Relaxed structures from a DFT study of Me-amd adsorbed on Ru(0001) precovered with 9.8 O per nm²

They can include metastable forms and reference structures, such as a clean host or a free molecule. Learned potentials proposed many of the starting structures, and made any amorphous part.

A slab (C4H9N2O10Ru64), relaxed in rev-vdW-DF2 with the first 32 atoms held:
89
Lattice="10.8425 0 0 -5.4212 9.3898 0 0 0 25" pbc="T T F"
Ru 0 1.565 6
Ru 2.711 1.565 6
Ru 5.421 1.565 6
Ru 8.132 1.565 6
Ru -1.355 3.912 6
Ru 1.355 3.912 6
Ru 4.066 3.912 6
Ru 6.777 3.912 6
Ru -2.711 6.26 6
Ru 0 6.26 6
Ru 2.711 6.26 6
Ru 5.421 6.26 6
Ru -4.066 8.607 6
Ru -1.355 8.607 6
Ru 1.355 8.607 6
Ru 4.066 8.607 6
Ru 1.355 0.783 8.138
Ru 4.066 0.783 8.138
Ru 6.777 0.783 8.138
Ru 9.487 0.783 8.138
Ru 0 3.13 8.138
Ru 2.711 3.13 8.138
Ru 5.421 3.13 8.138
Ru 8.132 3.13 8.138
Ru -1.355 5.477 8.138
Ru 1.355 5.477 8.138
Ru 4.066 5.477 8.138
Ru 6.777 5.477 8.138
Ru -2.711 7.825 8.138
Ru 0 7.825 8.138
Ru 2.711 7.825 8.138
Ru 5.421 7.825 8.138
Ru 1.345 3.917 10.23
Ru 2.718 6.257 10.232
Ru 5.421 6.261 10.246
Ru -1.361 8.611 10.249
Ru 1.358 8.626 10.247
Ru 5.438 1.549 10.263
Ru 0.005 1.569 10.266
Ru 2.7 1.553 10.274
Ru 8.123 1.56 10.266
Ru -1.358 3.898 10.289
Ru 4.053 3.936 10.289
Ru 6.793 3.934 10.287
Ru -2.732 6.26 10.289
Ru 0.01 6.263 10.288
Ru -4.065 8.607 10.26
Ru 4.067 8.614 10.328
Ru 5.391 3.112 12.306
Ru 9.493 0.781 12.426
Ru 2.727 3.149 12.415
Ru -0.006 3.165 12.416
Ru -1.336 5.494 12.37
Ru 1.356 5.464 12.369
Ru 4.091 5.451 12.379
Ru -2.683 7.794 12.418
Ru -0.01 7.805 12.382
Ru 2.714 7.825 12.401
Ru 5.426 7.826 12.415
Ru 1.331 0.762 12.489
Ru 4.064 0.787 12.473
Ru 6.803 0.78 12.471
Ru 8.119 3.211 12.475
Ru 6.848 5.411 12.471
O 2.729 6.239 13.625
O 5.439 6.218 13.628
O -0.056 1.595 13.676
O 2.724 1.616 13.672
O 8.174 1.604 13.663
O 5.431 1.654 13.653
O 1.336 3.954 13.662
O -4.065 8.525 13.684
O -1.34 8.501 13.683
O 1.372 8.544 13.669
N 7.525 4.374 14.273
N -1.283 5.477 14.468
H 5.459 3.975 14.574
H 0.294 6.823 14.824
C -2.213 4.752 15.026
C 6.405 3.912 15.127
C -0.209 5.993 15.323
H 6.539 2.87 15.448
H 0.543 5.214 15.528
H 6.3 4.576 15.996
H -0.623 6.373 16.268
C -2.077 4.265 16.444
H 8.265 3.3 16.572
H -1.018 4.139 16.694
H -2.515 4.976 17.162

A slab (C4H9N2O10Ru64), relaxed in rev-vdW-DF2 with the first 32 atoms held:
89
Lattice="10.8425 0 0 -5.4212 9.3898 0 0 0 25" pbc="T T F"
Ru 0 1.565 6
Ru 2.711 1.565 6
Ru 5.421 1.565 6
Ru 8.132 1.565 6
Ru -1.355 3.912 6
Ru 1.355 3.912 6
Ru 4.066 3.912 6
Ru 6.777 3.912 6
Ru -2.711 6.26 6
Ru 0 6.26 6
Ru 2.711 6.26 6
Ru 5.421 6.26 6
Ru -4.066 8.607 6
Ru -1.355 8.607 6
Ru 1.355 8.607 6
Ru 4.066 8.607 6
Ru 1.355 0.783 8.138
Ru 4.066 0.783 8.138
Ru 6.777 0.783 8.138
Ru 9.487 0.783 8.138
Ru 0 3.13 8.138
Ru 2.711 3.13 8.138
Ru 5.421 3.13 8.138
Ru 8.132 3.13 8.138
Ru -1.355 5.477 8.138
Ru 1.355 5.477 8.138
Ru 4.066 5.477 8.138
Ru 6.777 5.477 8.138
Ru -2.711 7.825 8.138
Ru 0 7.825 8.138
Ru 2.711 7.825 8.138
Ru 5.421 7.825 8.138
Ru 5.41 1.544 10.248
Ru 2.723 1.564 10.25
Ru 0 1.544 10.255
Ru 8.116 1.578 10.251
Ru -1.379 3.923 10.268
Ru 1.36 3.937 10.256
Ru 4.065 3.931 10.28
Ru 6.793 3.93 10.28
Ru -2.719 6.238 10.283
Ru 2.718 6.237 10.296
Ru 5.421 6.244 10.254
Ru -0.002 6.258 10.268
Ru -4.072 8.612 10.279
Ru -1.353 8.632 10.252
Ru 1.34 8.615 10.294
Ru 4.073 8.599 10.262
Ru -0.012 3.146 12.315
Ru 2.671 3.113 12.299
Ru 1.237 0.74 12.413
Ru 9.563 0.718 12.384
Ru 6.766 0.753 12.381
Ru 5.418 3.133 12.414
Ru -2.707 7.815 12.417
Ru 2.654 7.826 12.372
Ru 0.019 7.858 12.398
Ru 5.407 7.926 12.399
Ru 4.062 0.767 12.462
Ru 8.15 3.145 12.484
Ru 1.459 5.436 12.473
Ru 3.974 5.419 12.463
Ru -1.348 5.459 12.497
Ru 6.75 5.496 12.477
O 8.186 1.48 13.585
O 2.6 1.595 13.599
O 0.1 6.282 13.624
O 5.323 6.338 13.607
O 5.427 1.571 13.661
O -1.207 3.83 13.705
O 6.702 3.922 13.694
O -2.752 6.31 13.696
O -1.359 8.591 13.673
O 10.812 0 13.822
N 2.731 5.354 14.248
N 2.642 7.677 14.474
H 1.999 3.404 14.625
C 2.916 6.514 14.998
H 7.134 0.07 15.051
C 2.615 4.158 15.12
H 8.873 0.009 15.429
H 3.596 3.714 15.35
C 2.523 8.811 15.397
H 2.091 4.418 16.05
H 4.162 5.526 16.437
C 3.507 6.402 16.38
H 2.263 8.464 16.405
H 4.111 7.292 16.59
H 2.74 6.308 17.165

A slab (C4H9N2O10Ru64), relaxed in rev-vdW-DF2 with the first 32 atoms held:
89
Lattice="10.8425 0 0 -5.4212 9.3898 0 0 0 25" pbc="T T F"
Ru 0 1.565 6
Ru 2.711 1.565 6
Ru 5.421 1.565 6
Ru 8.132 1.565 6
Ru -1.355 3.912 6
Ru 1.355 3.912 6
Ru 4.066 3.912 6
Ru 6.777 3.912 6
Ru -2.711 6.26 6
Ru 0 6.26 6
Ru 2.711 6.26 6
Ru 5.421 6.26 6
Ru -4.066 8.607 6
Ru -1.355 8.607 6
Ru 1.355 8.607 6
Ru 4.066 8.607 6
Ru 1.355 0.783 8.138
Ru 4.066 0.783 8.138
Ru 6.777 0.783 8.138
Ru 9.487 0.783 8.138
Ru 0 3.13 8.138
Ru 2.711 3.13 8.138
Ru 5.421 3.13 8.138
Ru 8.132 3.13 8.138
Ru -1.355 5.477 8.138
Ru 1.355 5.477 8.138
Ru 4.066 5.477 8.138
Ru 6.777 5.477 8.138
Ru -2.711 7.825 8.138
Ru 0 7.825 8.138
Ru 2.711 7.825 8.138
Ru 5.421 7.825 8.138
Ru 8.147 1.545 10.248
Ru -0.023 1.572 10.245
Ru 1.337 3.911 10.239
Ru 2.712 1.567 10.295
Ru 5.425 1.572 10.252
Ru -1.341 3.914 10.293
Ru 4.083 3.911 10.285
Ru 6.761 3.934 10.263
Ru -2.716 6.25 10.272
Ru 5.439 6.245 10.267
Ru -0.004 6.258 10.282
Ru 2.707 6.262 10.255
Ru -4.069 8.605 10.264
Ru -1.353 8.605 10.259
Ru 1.351 8.604 10.298
Ru 4.056 8.633 10.257
Ru -2.72 7.901 12.342
Ru 1.448 0.723 12.431
Ru 3.987 0.702 12.412
Ru 6.778 0.755 12.385
Ru 0.005 3.136 12.389
Ru 2.724 3.132 12.421
Ru 8.153 3.143 12.382
Ru -1.344 5.486 12.411
Ru 1.333 5.495 12.379
Ru 6.832 5.529 12.421
Ru 0.017 7.78 12.414
Ru 2.673 7.825 12.4
Ru 5.445 7.802 12.401
Ru 9.488 0.786 12.461
Ru 5.386 3.121 12.466
Ru 4.089 5.474 12.53
O 5.368 1.462 13.61
O 0.078 1.565 13.629
O 1.307 3.939 13.633
O 6.848 3.957 13.624
O 4.065 8.582 13.634
O 8.116 1.583 13.659
O 4.028 3.85 13.721
O 2.604 6.315 13.671
O 5.553 6.325 13.707
O -2.703 9.304 13.81
N -1.077 5.523 14.477
N 0.062 7.561 14.475
H 6.013 0.155 14.938
H 8.376 4.005 14.925
C -0.273 6.409 15.077
H -0.785 3.588 15.336
C -1.529 4.404 15.313
H 1.846 8.347 15.347
C 0.758 8.537 15.32
H -1.726 4.742 16.34
H 0.362 8.516 16.345
C 0.322 6.076 16.427
H 0.457 4.994 16.521
H 1.306 6.544 16.53
H -0.312 6.417 17.261

A slab (C4H9N2O10Ru64), relaxed in rev-vdW-DF2 with the first 32 atoms held:
89
Lattice="10.8425 0 0 -5.4212 9.3898 0 0 0 25" pbc="T T F"
Ru 0 1.565 6
Ru 2.711 1.565 6
Ru 5.421 1.565 6
Ru 8.132 1.565 6
Ru -1.355 3.912 6
Ru 1.355 3.912 6
Ru 4.066 3.912 6
Ru 6.777 3.912 6
Ru -2.711 6.26 6
Ru 0 6.26 6
Ru 2.711 6.26 6
Ru 5.421 6.26 6
Ru -4.066 8.607 6
Ru -1.355 8.607 6
Ru 1.355 8.607 6
Ru 4.066 8.607 6
Ru 1.355 0.783 8.138
Ru 4.066 0.783 8.138
Ru 6.777 0.783 8.138
Ru 9.487 0.783 8.138
Ru 0 3.13 8.138
Ru 2.711 3.13 8.138
Ru 5.421 3.13 8.138
Ru 8.132 3.13 8.138
Ru -1.355 5.477 8.138
Ru 1.355 5.477 8.138
Ru 4.066 5.477 8.138
Ru 6.777 5.477 8.138
Ru -2.711 7.825 8.138
Ru 0 7.825 8.138
Ru 2.711 7.825 8.138
Ru 5.421 7.825 8.138
Ru 1.333 3.928 10.218
Ru 6.794 3.929 10.221
Ru -0.003 1.568 10.251
Ru 2.691 1.565 10.259
Ru 5.439 1.562 10.26
Ru 8.131 1.565 10.251
Ru -1.361 3.889 10.291
Ru 4.062 3.922 10.288
Ru -2.727 6.273 10.291
Ru 0.019 6.271 10.285
Ru 2.687 6.259 10.267
Ru 5.442 6.261 10.266
Ru -4.067 8.595 10.263
Ru -1.356 8.572 10.293
Ru 1.352 8.595 10.264
Ru 4.062 8.602 10.306
Ru 4.06 0.9 12.304
Ru 1.376 0.771 12.387
Ru 6.754 0.767 12.384
Ru 0.011 3.121 12.381
Ru 2.789 3.078 12.425
Ru 5.334 3.078 12.418
Ru 8.112 3.115 12.388
Ru -1.345 5.446 12.366
Ru 1.348 5.45 12.413
Ru 4.066 5.48 12.41
Ru 6.781 5.45 12.406
Ru 9.482 0.807 12.476
Ru -2.631 7.811 12.48
Ru -0.095 7.782 12.487
Ru 2.678 7.803 12.481
Ru 5.451 7.801 12.479
O 1.371 3.886 13.625
O 6.754 3.883 13.623
O 0.051 1.607 13.663
O 8.076 1.603 13.671
O 2.674 6.191 13.678
O 5.463 6.192 13.681
O -3.969 8.627 13.666
O 1.25 8.617 13.654
O 4.066 8.603 13.668
O 4.059 2.317 13.802
N -1.371 7.72 14.264
N -1.378 5.406 14.464
H 4.719 0.312 14.609
H -0.904 3.397 14.86
C -1.605 6.569 15.009
C -1.287 8.931 15.115
C -1.462 4.217 15.318
H -2.285 9.336 15.337
H 8.335 3.892 15.445
H -0.757 8.7 16.05
H -1.013 4.42 16.301
C -2.186 6.686 16.392
H -2.812 7.582 16.47
H -2.81 5.812 16.608
H -1.403 6.748 17.165

A slab (C4H9N2O10Ru64), relaxed in rev-vdW-DF2 with the first 32 atoms held:
89
Lattice="10.8425 0 0 -5.4212 9.3898 0 0 0 25" pbc="T T F"
Ru 0 1.565 6
Ru 2.711 1.565 6
Ru 5.421 1.565 6
Ru 8.132 1.565 6
Ru -1.355 3.912 6
Ru 1.355 3.912 6
Ru 4.066 3.912 6
Ru 6.777 3.912 6
Ru -2.711 6.26 6
Ru 0 6.26 6
Ru 2.711 6.26 6
Ru 5.421 6.26 6
Ru -4.066 8.607 6
Ru -1.355 8.607 6
Ru 1.355 8.607 6
Ru 4.066 8.607 6
Ru 1.355 0.783 8.138
Ru 4.066 0.783 8.138
Ru 6.777 0.783 8.138
Ru 9.487 0.783 8.138
Ru 0 3.13 8.138
Ru 2.711 3.13 8.138
Ru 5.421 3.13 8.138
Ru 8.132 3.13 8.138
Ru -1.355 5.477 8.138
Ru 1.355 5.477 8.138
Ru 4.066 5.477 8.138
Ru 6.777 5.477 8.138
Ru -2.711 7.825 8.138
Ru 0 7.825 8.138
Ru 2.711 7.825 8.138
Ru 5.421 7.825 8.138
Ru 0.003 1.549 10.246
Ru 5.415 1.55 10.245
Ru 0.002 6.263 10.248
Ru -4.084 8.616 10.249
Ru -1.35 8.614 10.25
Ru 2.706 1.55 10.27
Ru 8.13 1.571 10.256
Ru -1.363 3.92 10.252
Ru 1.334 3.939 10.285
Ru 4.08 3.932 10.278
Ru 6.78 3.913 10.254
Ru 2.709 6.235 10.291
Ru -2.712 6.257 10.332
Ru 5.413 6.266 10.252
Ru 1.338 8.606 10.295
Ru 4.075 8.601 10.295
Ru 2.713 3.136 12.3
Ru 6.776 0.747 12.392
Ru 9.489 0.744 12.395
Ru -0.002 3.123 12.416
Ru 5.417 3.123 12.423
Ru -1.356 5.478 12.411
Ru 6.783 5.476 12.412
Ru -2.717 7.803 12.422
Ru 0.001 7.837 12.394
Ru 2.694 7.837 12.381
Ru 5.41 7.841 12.39
Ru 1.317 0.769 12.471
Ru 4.102 0.771 12.466
Ru 8.131 3.188 12.472
Ru 1.448 5.445 12.478
Ru 3.969 5.411 12.457
O 8.137 1.51 13.603
O 2.718 1.653 13.62
O 0.048 6.268 13.62
O 5.362 6.262 13.603
O -0.033 1.562 13.682
O 5.459 1.558 13.676
O -1.302 3.966 13.689
O 6.721 3.966 13.692
O -4.09 8.544 13.689
O -1.34 8.546 13.683
N 2.698 5.34 14.255
N 2.727 7.665 14.493
H 1.82 3.454 14.654
C 2.961 6.487 15.002
H 7.38 0.111 15.13
C 2.503 4.157 15.136
H 3.448 3.638 15.354
C 2.753 8.805 15.413
H 3.713 9.342 15.361
H 2.017 4.466 16.072
H 4.188 5.403 16.389
C 3.608 6.331 16.355
H 2.565 8.482 16.443
H 4.297 7.167 16.527
H 2.877 6.308 17.178
